Relaxed structures from a DFT study of an adatom of Ga on free-standing monolayer GaTe

They can include metastable forms and reference structures, such as a clean host or a free molecule. Learned potentials proposed many of the starting structures, and made any amorphous part.

A slab (Ga73Te72, charge -1), relaxed in r2SCAN+rVV10:
145
Lattice="24.3866 0 0 -12.1933 21.1194 0 0 0 21" pbc="T T F"
Te -0.004 2.344 7.008
Te 4.082 2.338 6.993
Te 8.124 2.344 7.008
Te 12.198 2.344 7.008
Te 16.239 2.338 6.992
Te 20.325 2.344 7.007
Te -2.032 5.882 7.025
Te 2.034 5.886 6.993
Te 6.096 5.866 7.027
Te 10.161 5.872 7.009
Te 14.226 5.866 7.027
Te 18.288 5.887 6.992
Te -4.071 9.382 7.006
Te 0.007 9.383 7.006
Te 4.06 9.384 7.008
Te 8.133 9.384 7.009
Te 12.189 9.384 7.009
Te 16.263 9.384 7.008
Te -6.096 12.907 7.027
Te -2.032 12.912 7.014
Te 2.032 12.907 7.027
Te 6.097 12.912 7.008
Te 10.161 12.908 7.027
Te 14.226 12.912 7.008
Te -8.135 16.423 7.006
Te -4.06 16.424 7.014
Te -0.004 16.424 7.014
Te 4.071 16.423 7.006
Te 8.112 16.415 6.993
Te 12.21 16.415 6.992
Te -10.148 19.938 7.025
Te -2.032 19.946 7.027
Te 6.084 19.939 7.026
Te -6.097 19.954 7.006
Te 2.033 19.954 7.006
Te 10.16 19.95 7.007
Ga 0.001 -0.002 8.255
Ga 4.075 0.009 8.274
Ga 8.123 0.003 8.274
Ga 12.199 0.003 8.274
Ga 16.247 0.01 8.275
Ga 20.321 0 8.256
Ga -2.034 3.521 8.255
Ga 2.043 3.526 8.271
Ga 6.095 3.512 8.271
Ga 10.161 3.518 8.272
Ga 14.227 3.512 8.271
Ga 18.278 3.527 8.272
Ga 0.013 7.044 8.274
Ga 4.057 7.043 8.271
Ga 8.134 7.043 8.274
Ga 12.188 7.043 8.273
Ga 16.266 7.042 8.271
Ga 20.309 7.044 8.274
Ga -2.032 10.555 8.273
Ga 2.032 10.553 8.274
Ga 6.095 10.561 8.273
Ga 10.161 10.554 8.274
Ga 14.228 10.561 8.272
Ga 18.291 10.553 8.274
Ga -4.06 14.082 8.277
Ga -0.004 14.082 8.277
Ga 4.07 14.084 8.274
Ga 8.123 14.086 8.271
Ga 12.2 14.086 8.271
Ga 16.253 14.084 8.274
Ga -6.101 17.602 8.273
Ga -2.032 17.595 8.277
Ga 2.037 17.602 8.273
Ga 6.1 17.586 8.274
Ga 10.161 17.586 8.272
Ga 14.223 17.586 8.274
Ga 4.081 0.009 10.703
Ga 8.124 0.003 10.702
Ga 12.199 0.004 10.702
Ga 16.241 0.01 10.704
Ga -2.034 3.543 10.683
Ga 2.051 3.531 10.728
Ga 6.094 3.515 10.699
Ga 10.161 3.516 10.707
Ga 14.229 3.515 10.698
Ga 18.275 3.529 10.728
Ga 0.017 7.05 10.703
Ga 4.059 7.04 10.699
Ga 8.135 7.043 10.701
Ga 12.188 7.043 10.7
Ga 16.264 7.039 10.698
Ga 20.306 7.05 10.703
Ga -2.032 10.557 10.709
Ga 2.033 10.554 10.702
Ga 6.093 10.562 10.707
Ga 10.161 10.553 10.7
Ga 14.23 10.562 10.706
Ga 18.29 10.554 10.702
Ga -4.06 14.082 10.704
Ga -0.004 14.082 10.704
Ga 4.07 14.083 10.702
Ga 8.127 14.085 10.699
Ga 12.196 14.085 10.698
Ga 16.252 14.083 10.702
Ga -6.099 17.601 10.709
Ga -2.032 17.595 10.704
Ga 2.035 17.601 10.709
Ga 6.097 17.581 10.704
Ga 10.162 17.58 10.729
Ga 14.226 17.58 10.703
Ga -12.173 21.106 10.684
Ga 8.11 21.109 10.684
Te -2.032 5.877 11.946
Te 6.098 5.867 11.947
Te 14.225 5.867 11.947
Te 10.161 12.905 11.947
Te -10.152 19.941 11.947
Te 6.088 19.941 11.947
Te -0.049 2.318 11.978
Te 4.09 2.339 11.987
Te 8.118 2.347 11.965
Te 12.204 2.347 11.965
Te 16.232 2.339 11.987
Te 20.374 2.317 11.983
Te 2.038 5.893 11.987
Te 10.161 5.873 11.965
Te 18.284 5.893 11.987
Te -4.073 9.385 11.972
Te 0.009 9.385 11.973
Te 4.059 9.378 11.965
Te 8.134 9.384 11.965
Te 12.189 9.384 11.965
Te 16.263 9.377 11.964
Te -6.098 12.906 11.95
Te -2.032 12.913 11.969
Te 2.034 12.906 11.951
Te 6.102 12.916 11.965
Te 14.22 12.916 11.965
Te -8.134 16.419 11.973
Te -4.059 16.423 11.969
Te -0.006 16.423 11.969
Te 4.07 16.419 11.973
Te 8.11 16.408 11.987
Te 12.214 16.408 11.988
Te -2.032 19.948 11.951
Te -6.093 19.954 11.973
Te 2.029 19.955 11.973
Te 10.161 20.005 11.982
Ga 22.365 1.177 14.008

A slab (Ga73Te72, charge -1), relaxed in rev-vdW-DF2:
145
Lattice="24.6431 0 0 -12.3216 21.3416 0 0 0 21" pbc="T T F"
Te -0.011 2.365 6.955
Te 4.13 2.362 6.963
Te 8.206 2.368 6.977
Te 12.33 2.368 6.977
Te 16.406 2.362 6.963
Te 20.546 2.365 6.953
Te -2.053 5.949 6.992
Te 6.161 5.928 7.005
Te 10.268 5.936 6.977
Te 14.375 5.928 7.004
Te 2.057 5.953 6.963
Te 18.479 5.953 6.963
Te -4.117 9.481 6.973
Te 0.01 9.481 6.973
Te 4.101 9.479 6.978
Te 8.222 9.481 6.978
Te 12.314 9.481 6.977
Te 16.435 9.479 6.977
Te -6.161 13.042 7.002
Te 2.054 13.042 7.002
Te 10.268 13.042 7.004
Te -2.053 13.05 6.977
Te 6.163 13.05 6.977
Te 14.373 13.05 6.977
Te -8.223 16.592 6.973
Te -4.1 16.595 6.977
Te -0.007 16.595 6.977
Te 4.116 16.592 6.973
Te 8.195 16.584 6.963
Te 12.341 16.584 6.963
Te -10.25 20.145 6.992
Te 6.143 20.146 6.991
Te -6.159 20.167 6.973
Te -2.053 20.156 7.002
Te 2.052 20.167 6.973
Te 10.268 20.168 6.954
Ga 0.001 -0.001 8.222
Ga 20.535 0 8.222
Ga -2.054 3.557 8.221
Ga 2.056 3.558 8.246
Ga 18.48 3.559 8.247
Ga 10.268 17.781 8.247
Ga 4.121 0.009 8.262
Ga 8.207 0.005 8.264
Ga 12.329 0.005 8.264
Ga 16.416 0.009 8.262
Ga 6.161 3.548 8.264
Ga 14.375 3.548 8.264
Ga 10.268 3.556 8.261
Ga 0.015 7.121 8.262
Ga 4.099 7.118 8.264
Ga 8.223 7.119 8.265
Ga 12.313 7.119 8.265
Ga 16.437 7.118 8.263
Ga 20.521 7.121 8.262
Ga -2.054 10.668 8.258
Ga 2.054 10.662 8.264
Ga 6.16 10.671 8.261
Ga 10.268 10.66 8.265
Ga 14.376 10.671 8.261
Ga 18.482 10.661 8.264
Ga -4.099 14.232 8.264
Ga -0.008 14.232 8.264
Ga 4.116 14.232 8.264
Ga 8.207 14.232 8.264
Ga 12.329 14.232 8.264
Ga 16.421 14.232 8.264
Ga -6.163 17.786 8.258
Ga -2.053 17.776 8.264
Ga 2.056 17.786 8.258
Ga 6.162 17.769 8.262
Ga 14.374 17.768 8.262
Ga 4.126 0.01 10.723
Ga 8.207 0.005 10.723
Ga 12.329 0.005 10.723
Ga 16.411 0.01 10.723
Ga -2.055 3.584 10.681
Ga 2.096 3.581 10.744
Ga 6.165 3.55 10.722
Ga 10.268 3.553 10.732
Ga 14.371 3.551 10.722
Ga 18.444 3.58 10.745
Ga 0.018 7.125 10.723
Ga 4.104 7.12 10.722
Ga 8.224 7.119 10.723
Ga 12.312 7.119 10.723
Ga 16.433 7.12 10.722
Ga 20.518 7.125 10.723
Ga -2.054 10.669 10.73
Ga 2.054 10.662 10.723
Ga 6.158 10.673 10.732
Ga 10.268 10.66 10.723
Ga 14.379 10.672 10.731
Ga 18.482 10.662 10.723
Ga -4.099 14.232 10.721
Ga -0.008 14.232 10.722
Ga 4.116 14.232 10.723
Ga 8.207 14.228 10.722
Ga 12.329 14.227 10.722
Ga 16.421 14.232 10.723
Ga 10.269 17.739 10.745
Ga -6.162 17.785 10.73
Ga -2.053 17.775 10.722
Ga 2.055 17.785 10.73
Ga 6.161 17.764 10.723
Ga 14.376 17.763 10.723
Ga -12.298 21.326 10.681
Ga 8.191 21.329 10.681
Te -0.041 2.347 11.99
Te 20.579 2.346 11.995
Te 4.142 2.358 12.034
Te 8.204 2.368 12.011
Te 12.332 2.368 12.012
Te 16.394 2.359 12.034
Te -2.054 5.934 11.98
Te 6.163 5.929 11.986
Te 10.268 5.937 12.011
Te 14.373 5.929 11.986
Te 2.06 5.965 12.034
Te 18.476 5.965 12.034
Te -4.117 9.482 12.015
Te 0.01 9.481 12.015
Te 4.1 9.478 12.012
Te 8.222 9.481 12.011
Te 12.314 9.481 12.011
Te 16.437 9.477 12.011
Te -6.16 13.042 11.985
Te 2.053 13.043 11.985
Te 10.268 13.04 11.986
Te -2.053 13.052 12.01
Te 6.164 13.053 12.012
Te 14.373 13.053 12.011
Te -8.222 16.592 12.015
Te -4.098 16.594 12.01
Te -0.009 16.594 12.01
Te 4.116 16.593 12.015
Te 8.187 16.575 12.034
Te 12.35 16.575 12.034
Te -10.263 20.153 11.98
Te -6.159 20.166 12.015
Te -2.053 20.155 11.985
Te 2.052 20.166 12.015
Te 6.157 20.154 11.981
Te 10.268 20.205 11.993
Ga 22.6 1.189 14.047
